Relaxed structures: amorphous Ge47Te34S19

A learned potential made each cell by melting and quenching, and DFT then relaxed it at 0 K.

A cell of the glass, with its volume free (47 Ge, 19 S and 34 Te atoms), relaxed in r2SCAN+rVV10:
100
Lattice="14.0657 0 0 0 14.0657 0 0 0 14.0657" pbc="T T T"
Te 9.471 4.468 0.012
Te 11.599 1.114 0.121
Te 9.461 11.844 0.091
S 12.081 6.819 0.327
S 5.852 3.472 0.427
Ge 6.966 6.178 0.518
Te 4.675 8.029 0.831
Te 0.998 9.421 0.773
Ge 0.207 6.94 0.863
Ge 6.503 9.942 1.043
Te 8.654 8.252 1.123
Ge 6.254 0.918 1.159
S 0.009 3.664 1.213
Ge 11.185 10.462 1.56
Te 1.074 0.204 1.926
Ge 2.356 2.796 2.068
S 3.913 11.97 2.421
S 12.065 12.457 2.432
Ge 13.073 1.91 2.501
S 7.304 13.021 2.654
Te 3.23 5.425 2.773
Ge 0.693 6.075 3.14
Te 8.946 2.288 3.336
Ge 5.936 11.203 3.294
Te 4.562 1.62 3.564
Te 11.019 6.241 3.645
Ge 8.663 7.391 3.638
Ge 1.472 10.138 3.574
Te 6.751 5.551 3.949
Ge 13.367 11.523 4.039
Ge 9.901 10.937 4.108
Ge 3.437 13.331 4.149
Ge 11.171 0.821 4.327
S 1.143 2.684 4.31
S 0.483 8.062 4.41
Ge 7.266 0.309 4.558
Ge 13.738 4.458 4.918
S 13.612 13.456 5.229
Ge 3.133 3.848 5.29
Ge 8.314 3.848 5.356
Te 4.521 8.17 5.422
Te 8.117 9.247 5.374
S 11.857 10.316 5.414
Te 9.456 13.101 5.73
S 1.65 10.96 6.078
Te 5.317 12.493 6.052
Ge 1.704 13.327 6.089
S 1.428 5.339 6.341
Ge 1.886 7.6 6.277
Te 11.365 6.537 6.372
Te 11.971 2.225 6.527
Ge 10.334 4.201 6.828
Ge 5.124 5.847 6.79
Te 6.833 2.487 7.1
Ge 11.721 11.916 7.301
Ge 4.418 10.241 7.406
Te 2.549 2.269 7.717
S 7.254 6.283 7.651
Ge 7.974 11.158 7.656
Ge 0.279 10.99 8.006
Te 13.887 8.353 8.074
Ge 4.529 0.51 8.429
S 10.123 10.435 8.519
Ge 10.102 0.753 8.904
Ge 7.338 4.402 8.868
Te 3.759 6.559 9.122
Te 6.248 9.515 9.143
Ge 2.548 10.903 9.111
Ge 9.743 4.254 9.223
Te 7.643 13.235 9.432
Ge 2.644 4.225 9.466
Te 0.056 4.366 9.584
Te 2.891 13.255 10.132
Te 10.788 6.431 10.171
S 11.344 13.334 10.293
S 5.258 1.728 10.43
Ge 9.718 11.8 10.394
S 10.317 2.523 10.476
Ge 0.364 8.294 10.659
Ge 6.233 4.563 11.081
Ge 4.01 3.388 11.402
Te 12.211 9.485 11.439
Te 2.4 9.767 11.437
Ge 14.063 6.033 11.546
Te 0.655 1.777 11.8
Ge 5.532 13.743 11.797
Te 7.38 6.777 11.904
Ge 4.926 8.165 12.117
Ge 9.148 10.061 12.194
Te 6.354 10.566 12.449
Ge 11.843 5.426 12.572
S 0.139 12.189 12.653
Ge 7.492 3.212 12.803
Te 7.999 0.675 12.922
Te 1.958 5.831 13.237
Ge 13.01 3.181 13.26
Ge 13.988 0.072 13.625
Ge 12.934 10.595 13.72
S 4.252 0.348 13.837
Ge 3.755 2.615 13.808

A cell of the glass, with its volume free (47 Ge, 19 S and 34 Te atoms), relaxed in r2SCAN+rVV10:
100
Lattice="14.1485 0 0 0 14.1485 0 0 0 14.1485" pbc="T T T"
Ge 13.732 4.258 0.086
S 9.514 13.907 0.156
Ge 4.176 4.775 0.337
Ge 12.182 8.467 0.597
Te 13.089 1.165 0.836
Te 1.504 12.092 0.846
S 8.063 2.781 0.939
S 0.255 8.241 1.097
Te 6.29 8.898 1.133
Te 5.795 13.184 1.159
Ge 7.947 0.569 1.509
S 5.993 5.328 1.521
Ge 3.518 8.982 1.491
Ge 7.577 11.198 1.486
Te 11.589 10.859 1.744
Ge 13.358 12.823 1.724
Ge 2.685 1.457 1.923
Te 2.239 4.131 1.94
Te 10.404 5.936 2.236
Ge 9.56 3.456 2.519
Ge 11.463 1.853 2.796
S 4.856 1.637 2.93
Ge 2.209 13.227 3.229
Ge 5.266 5.48 3.623
Te 3.209 7.196 3.655
Te 3.675 10.919 3.835
S 10.596 0.109 3.935
Ge 8.419 0.792 3.932
Te 13.212 3.535 3.943
Te 8.021 11.421 4.126
Te 13.83 13.017 4.336
S 8.508 3.008 4.436
Ge 13.528 10.095 4.402
Ge 4.561 3.198 4.485
Te 7.257 6.985 4.511
Te 13.541 7.065 4.632
Ge 10.933 6.791 4.779
Ge 0.95 1.641 4.919
Ge 5.666 12.108 5.111
Ge 4.953 8.614 5.274
S 11.424 10.627 5.32
Ge 6.654 0.238 5.618
Te 2.434 3.798 5.934
Ge 10.418 8.851 6.17
S 3.011 14.069 6.231
S 5.759 2.296 6.29
Ge 12.075 3.897 6.32
S 10.332 5.249 6.374
Te 0.819 10.33 6.808
S 11.58 1.81 6.915
Ge 8.093 9.605 6.936
Ge 6.923 5.924 7.038
Ge 13.86 1.651 7.188
Ge 0.225 7.581 7.295
Te 4.264 6.939 7.414
Te 5.212 10.988 7.438
Ge 10.006 12.957 7.439
Ge 3.643 1.713 7.59
S 7.755 14.133 7.588
Te 14.076 4.334 8.006
Ge 2.895 12.525 7.978
S 8.042 7.643 8.324
Te 11.873 8.211 8.297
Ge 12.688 10.915 8.264
S 9.109 11.07 8.559
Te 0.293 14.098 9.01
Ge 7.002 12.344 9.314
Te 8.249 3.898 9.43
Ge 5.911 7.915 9.378
Ge 6.582 1.649 9.87
Ge 10.229 13.914 9.892
Te 4.333 13.649 10.058
Te 1.594 8.349 10.166
Te 11.275 2.181 10.332
Te 3.92 4.321 10.325
Ge 6.24 5.557 10.276
Ge 13.966 10.383 10.451
Ge 12.671 5.034 10.626
Ge 3.106 11.075 10.691
S 8.113 0.023 10.781
Ge 13.388 0.867 11.444
S 1.082 11.965 11.434
Ge 13.889 7.061 11.532
Te 0.519 3.496 11.745
Te 11.455 12.572 11.782
Te 7.633 10.903 11.863
Te 12.201 9.026 12.043
Ge 8.311 3.59 12.131
S 6.441 2.11 12.36
Ge 4.386 3.088 12.615
Ge 5.659 9.124 12.581
Ge 5.634 12.697 12.552
Te 7.248 5.94 12.656
S 4.074 10.925 12.939
Ge 10.466 2.495 12.993
Te 11.251 5.131 13.119
Te 3.024 1.01 13.393
Te 3.249 6.999 13.403
Ge 0.631 6.564 13.795
Ge 9.641 11.627 13.877

A cell of the glass, with its volume free (47 Ge, 19 S and 34 Te atoms), relaxed in r2SCAN+rVV10:
100
Lattice="14.1358 0 0 0 14.1358 0 0 0 14.1358" pbc="T T T"
S 11.171 11.622 0.127
Ge 12.403 1.915 0.213
Te 1.008 10.035 0.188
S 7.581 11.974 0.248
Te 12.602 4.498 0.591
Te 11.206 7.694 0.833
Ge 9.142 13.708 1.128
Ge 8.27 4.037 1.246
S 4.502 10.571 1.231
Ge 13.028 12.363 1.389
Te 3.246 2.928 1.515
Ge 5.681 12.575 1.499
Te 7.191 1.553 1.714
Ge 10.584 10.1 1.673
Te 1.774 6.338 1.804
Ge 2.165 0.456 1.885
Ge 6.049 8.883 2.005
Ge 8.156 10.493 2.083
Ge 2.432 11.392 2.147
Te 6.368 5.758 2.188
Te 11.819 0.641 2.466
Ge 14.07 8.693 2.521
Ge 13.827 5.047 2.88
Ge 10.645 6.518 3.136
Ge 0.183 1.063 3.402
Te 9.778 4.08 3.475
Ge 3.547 7.59 3.487
Te 12.305 10.806 3.545
Te 8.773 12.499 3.69
S 3.408 0.384 3.998
S 12.698 6.574 4.131
Ge 6.061 13.307 4.087
Te 1.931 9.704 4.258
Ge 3.331 2.934 4.594
Ge 7.194 6.386 4.612
Te 9.23 8.084 4.664
S 5.676 2.874 4.822
Te 13.907 3.292 4.798
S 5.417 11.173 4.766
S 0.069 13.681 5.064
Te 2.554 5.87 5.316
S 5.76 7.933 5.532
S 9.331 1.309 5.774
Ge 2.252 13.543 5.83
Ge 6.688 4.393 6.043
Ge 11.57 1.984 6.265
Ge 4.388 6.741 6.86
Ge 7.807 9.751 6.915
Te 10.173 11.354 6.938
Ge 4.634 11.657 6.91
Ge 8.551 3.066 6.961
Te 6.293 13.875 7.11
Te 2.528 1.942 7.336
Te 10.774 4.411 7.308
Te 12.594 7.776 7.533
S 5.588 5.138 7.901
S 0.41 12.184 8.104
Ge 9.094 13.758 8.194
S 8.57 7.793 8.289
Te 3.307 8.553 8.373
S 1.632 5.353 8.598
Ge 4.623 0.998 8.729
S 6.491 10.737 8.656
Te 11.879 0.91 8.949
S 8.132 2.18 8.956
Ge 10.651 8.232 9.261
Ge 11.037 10.701 9.326
Ge 14.116 6.662 9.41
Ge 1.074 3.257 9.477
Ge 13.598 10.717 9.591
Ge 0.745 13.862 9.639
Ge 5.467 9.018 9.754
Ge 10.521 3.175 9.88
Te 3.57 13.061 9.988
Ge 5.93 2.758 10.124
Ge 7.361 7.469 10.286
Te 12.797 4.814 10.78
Te 9.346 12.207 10.775
Ge 3.572 5.959 10.886
Ge 0.804 8.532 10.897
Ge 7.396 5.037 11.127
Ge 11.021 6.739 11.235
Ge 11.363 13.806 11.27
Te 3.155 3.243 11.378
S 6.744 1.163 11.639
Ge 5.841 13.051 11.572
Te 13.62 12.384 11.712
S 8.175 8.849 11.935
Te 4.519 9.851 12.085
Te 12.514 8.721 12.152
S 1.786 6.724 12.294
Te 10.282 1.544 12.827
Te 9.458 5.351 12.909
Te 5.575 5.875 12.967
Te 0.481 1.238 13.225
Ge 6.444 8.472 13.408
Ge 5.452 2.071 13.724
Ge 1.467 3.748 13.666
Te 4.236 13.729 13.714
Ge 2.845 8.059 13.913

A cell of the glass, with its volume free (47 Ge, 19 S and 34 Te atoms), relaxed in r2SCAN+rVV10:
100
Lattice="14.221 0 0 0 14.221 0 0 0 14.221" pbc="T T T"
Ge 13.689 4.75 0.123
S 6.479 0.923 0.226
S 1.264 10.771 0.462
Te 10.525 1.823 0.821
Ge 11.4 11.006 0.766
Ge 4.38 1.538 0.941
S 12.835 6.64 0.903
Ge 3.748 4.985 1.033
Ge 6.02 6.274 1.391
S 0.69 3.699 1.672
Ge 7.619 9.898 1.654
Ge 8.864 13.591 1.822
Te 2.961 13.808 1.888
Ge 3.352 8.813 2.197
Te 8.101 4.894 2.252
Te 10 8.755 2.301
S 4.601 3.176 2.38
S 11.015 12.848 2.432
Ge 12.686 6.687 3.241
Te 5.937 8.289 3.155
Ge 0.569 5.284 3.323
Te 2.996 6.315 3.399
Te 11.501 4.278 3.608
Te 7.39 11.935 3.589
Te 0.045 10.005 3.66
S 10.144 1.154 4.427
Ge 11.195 13.401 4.647
Te 2.474 1.729 4.716
Ge 10.361 9.505 4.732
Te 13.783 14.02 4.678
Ge 7.659 4.466 4.793
Ge 2.511 9.744 4.861
S 3.063 12.046 5.189
Ge 0.868 3.749 5.28
Ge 9.41 11.71 5.26
Te 6.715 2.082 5.391
Ge 12.68 9.391 5.58
Ge 9.996 4.598 5.727
S 9.024 8.025 5.837
Ge 13.372 2.074 5.928
Te 5.863 6.045 5.867
Ge 10.927 2.331 6.201
Ge 5.484 11.992 6.481
S 5.465 9.6 6.57
Te 12.912 7.04 6.696
Ge 2.318 1.068 7.217
Ge 10.346 6.675 7.19
Ge 2.302 12.761 7.191
Te 1.852 4.864 7.426
Te 1.783 8.975 7.455
Te 12.43 11.105 7.544
Te 8.411 11.692 7.655
Ge 7.797 1.985 7.768
Ge 7.54 9.116 7.847
S 0.129 1.438 7.999
Ge 5.518 4.734 8.082
Te 10.167 0.862 8.27
Ge 4.106 2.543 8.321
Ge 0.696 11.205 8.265
S 4.04 12.076 8.534
Ge 4.26 9.58 8.676
Te 5.92 0.559 8.804
S 12.405 4.476 8.964
Te 7.952 4.258 9.057
Ge 0.404 3.463 9.476
Te 9.884 7.909 9.708
Te 4.506 6.425 9.787
Ge 12.551 8.343 9.943
Ge 10.748 3.073 10.131
S 3.148 2.824 10.336
Te 10.953 12.283 10.428
Te 7.03 10.448 10.544
Ge 12.607 5.959 10.842
Ge 0.963 11.314 10.772
Ge 6.78 5.846 11.305
S 2.002 9.412 11.277
Ge 9.563 10.115 11.449
Ge 5.182 12.426 11.358
Te 12.725 1.731 11.483
Te 2.165 13.467 11.717
S 8.348 1.394 11.773
Ge 4.726 2.506 11.898
Ge 12.978 11.508 11.876
Ge 6.278 0.533 12.006
Te 0.698 5.412 12.093
Te 10.473 5.218 12.332
Ge 4.934 8.856 12.559
Te 12.336 9.132 12.714
S 5.764 4.322 12.785
Ge 10.73 14.173 12.819
S 3.115 2.108 13.427
Ge 11.9 3.311 13.443
Ge 1.215 8.673 13.441
Te 7.248 7.618 13.591
Ge 8.079 2.796 13.718
Te 9.032 11.931 13.847
Te 5.223 11.317 13.89
Te 13.049 13.105 13.918
Ge 2.758 12.246 14.023
S 3.492 7.881 14.197

A cell of the glass, with its volume free (47 Ge, 19 S and 34 Te atoms), relaxed in r2SCAN+rVV10:
100
Lattice="14.2606 0 0 0 14.2606 0 0 0 14.2606" pbc="T T T"
Te 6.621 0.324 0.46
Ge 1.288 3.36 0.693
Ge 13.494 12.57 0.821
S 0.653 7.124 1.087
Te 11.483 9.336 1.144
Ge 3.081 12.846 1.234
Ge 10.835 14.159 1.21
Ge 13.023 2.978 1.294
S 8.804 3.371 1.31
Ge 14.043 9.168 1.333
Te 4.282 6.294 1.395
S 3.87 10.738 1.628
Ge 7.597 11.791 1.739
Ge 8.736 1.179 1.8
Te 12.038 5.272 2.034
Ge 4.76 0.129 2.339
Ge 2.81 4.354 2.408
Ge 9.415 7.108 2.4
S 9.781 12.527 2.717
Te 1.092 13.408 2.886
Te 12.2 1.31 3.146
Ge 2.332 7.633 3.22
Ge 11.886 11.102 3.208
Te 4.756 2.689 3.319
Te 7.977 9.361 3.347
Ge 9.784 3.907 3.411
S 7.854 5.485 3.357
Ge 3.949 10.965 3.889
Te 0.116 9.471 4.001
Te 7.918 1.275 4.323
Te 1.489 5.343 4.431
Te 5.648 12.922 4.355
Ge 10.281 9.694 4.602
Ge 1.673 11.556 4.688
Te 10.677 7.135 4.928
Ge 9.861 13.716 4.915
Te 4.498 8.622 4.982
Ge 7.914 6.709 5.376
Ge 3.445 3.328 5.809
S 4.897 5.133 6.023
S 8.414 12.358 6.248
Te 12.818 12.688 6.354
Te 8.539 4.242 6.675
Ge 9.658 10.539 6.816
S 5.225 1.873 6.89
Te 1.482 0.869 6.977
Ge 1.189 12.365 7.178
S 1.54 9.537 7.396
Ge 3.945 9.553 7.513
Ge 5.976 3.959 7.654
Te 13.049 3.717 7.834
Ge 2.128 6.644 7.952
Te 7.962 9.033 8.12
Te 4.436 12.623 8.125
Te 9.729 1.104 8.24
S 11.904 7.792 8.163
Ge 11.504 11.432 8.19
Ge 7.067 13.955 8.318
S 4.314 7.452 8.512
Ge 3.793 0.892 8.631
Ge 13.596 0.816 8.731
Te 2.856 4.185 9.036
Ge 9.81 7.422 8.983
Ge 9.048 5.043 9.1
Ge 12.622 9.554 9.417
Ge 10.168 13.077 9.489
Ge 0.948 9.653 9.586
Ge 11.306 4.152 9.736
S 8.017 12.281 9.828
Te 0.308 12.53 10.043
Ge 0.38 3.965 10.079
S 1.256 7.359 10.148
Ge 5.188 10.93 10.243
Ge 7.014 3.833 10.326
Te 5.868 1.322 10.478
Ge 10.575 1.955 10.64
Ge 2.145 0.118 10.702
S 0.361 1.667 10.797
S 2.951 10.068 10.818
Ge 3.532 7.755 10.858
Ge 10.485 7.669 11.32
S 11.675 9.573 11.49
Te 12.24 5.707 11.633
Ge 3.589 3.363 11.707
Te 11.331 13.915 11.651
Ge 7.345 13.284 12.026
Te 8.663 2.67 12.209
Te 5.626 5.011 12.208
S 5.264 12.242 12.159
Te 6.942 9.382 12.799
Te 1.546 4.954 12.851
Te 8.662 7.208 13.124
Ge 2.121 13.865 13.31
Te 8.822 11.282 13.494
S 11.898 2.471 13.681
Te 0.678 10.711 13.737
S 14.253 0.109 13.886
Ge 10.447 4.319 13.899
Ge 2.475 7.347 13.857
Te 3.269 1.812 14.223

A cell of the glass, with its volume free (47 Ge, 19 S and 34 Te atoms), relaxed in r2SCAN+rVV10:
100
Lattice="14.054 0 0 0 14.054 0 0 0 14.054" pbc="T T T"
S 9.785 7.134 0.437
Ge 6.432 12.846 0.374
Te 6.388 6.1 0.591
Te 9.317 10.953 0.671
Te 13.9 2.873 1.077
Ge 11.238 8.915 1.085
Te 13.949 11.534 1.105
Ge 5.724 9.218 1.184
Te 9.795 3.364 1.378
Ge 0.187 5.413 1.394
Ge 3.06 11.675 1.72
Te 2.655 5.836 2.208
S 5.405 11.361 2.157
Ge 5.96 0.753 2.252
Ge 2.997 3.119 2.272
Ge 0.485 9.226 2.583
Te 5.747 3.364 2.65
Ge 9.692 6.423 2.714
Ge 8.071 9.628 2.786
Te 12.006 13.169 2.775
Te 8.417 0.177 3.001
Ge 11.992 3.051 3.055
Te 12.428 5.836 3.28
S 10.243 8.789 3.306
S 2.72 13.712 3.414
S 2.452 10.216 3.518
Ge 7.744 11.853 4.067
Ge 4.755 0.102 4.36
Ge 2.357 3.33 4.726
Ge 13.688 12.346 4.675
S 9.099 3.696 5.024
Te 13.109 9.742 5
Ge 10.843 0.123 5.075
Ge 2.156 12.095 5.069
S 0.222 2.748 5.186
S 1.219 6.897 5.282
S 4.823 5.901 5.42
Te 7.916 7.525 5.463
Te 5.584 12.003 5.649
Ge 6.161 3.748 5.685
Ge 2.686 5.38 6.044
Te 9.564 11.99 6.021
Ge 0.861 0.816 6.303
Te 3.974 1.914 6.341
Ge 9.601 1.933 6.344
S 12.778 13.632 6.394
Ge 0.914 8.637 6.703
Ge 9.981 8.845 6.701
S 7.567 1.126 6.85
Ge 9.142 5.139 6.902
S 2.852 9.612 7.143
Te 11.742 6.637 7.194
Ge 5.989 6.847 7.346
Ge 7.703 13.068 7.843
S 6.987 4.73 7.86
Ge 0.252 4.163 8.102
S 2.525 5.037 8.237
Te 10.863 3.164 8.308
S 0.621 1.753 8.458
Ge 13.406 8.226 8.626
Te 12.135 10.602 8.744
Ge 3.55 8.158 8.894
Te 8.594 8.875 9.116
Te 0.461 12.066 9.083
Ge 2.967 1.602 9.175
S 3.242 13.403 9.169
Te 10.132 13.522 9.252
Ge 9.951 6.388 9.354
Te 5.688 2.081 9.824
Ge 5.348 13.308 10.292
Ge 9.407 1.946 10.398
Te 4.987 10.136 10.367
Te 1.233 8.327 10.568
Ge 12.555 0.358 10.871
Te 13.989 4.139 10.909
Te 5.147 6.136 10.861
Ge 10.51 9.742 10.889
Te 11.661 7.313 11.233
Ge 1.821 2.293 11.341
Ge 0.847 11.687 11.638
Ge 9.439 12.308 11.595
Ge 5.598 3.687 11.835
Te 8.827 4.715 11.765
S 11.265 2.092 11.957
Ge 3.237 11.006 12.095
Ge 1.403 6.126 12.152
Ge 7.351 7.075 12.267
S 11.638 12.801 12.463
Te 0.686 0.236 12.645
Te 8.051 0.539 12.755
Ge 12.769 10.722 12.776
Te 4.213 13.369 12.896
Te 7.114 10.256 12.992
Te 3.4 3.125 13.245
Ge 10.926 5.226 13.495
Ge 3.744 6.094 13.489
Ge 7.257 3.582 13.782
S 13.922 6.855 13.769
Ge 10.439 1.05 14.008
Te 3.169 9.169 13.969
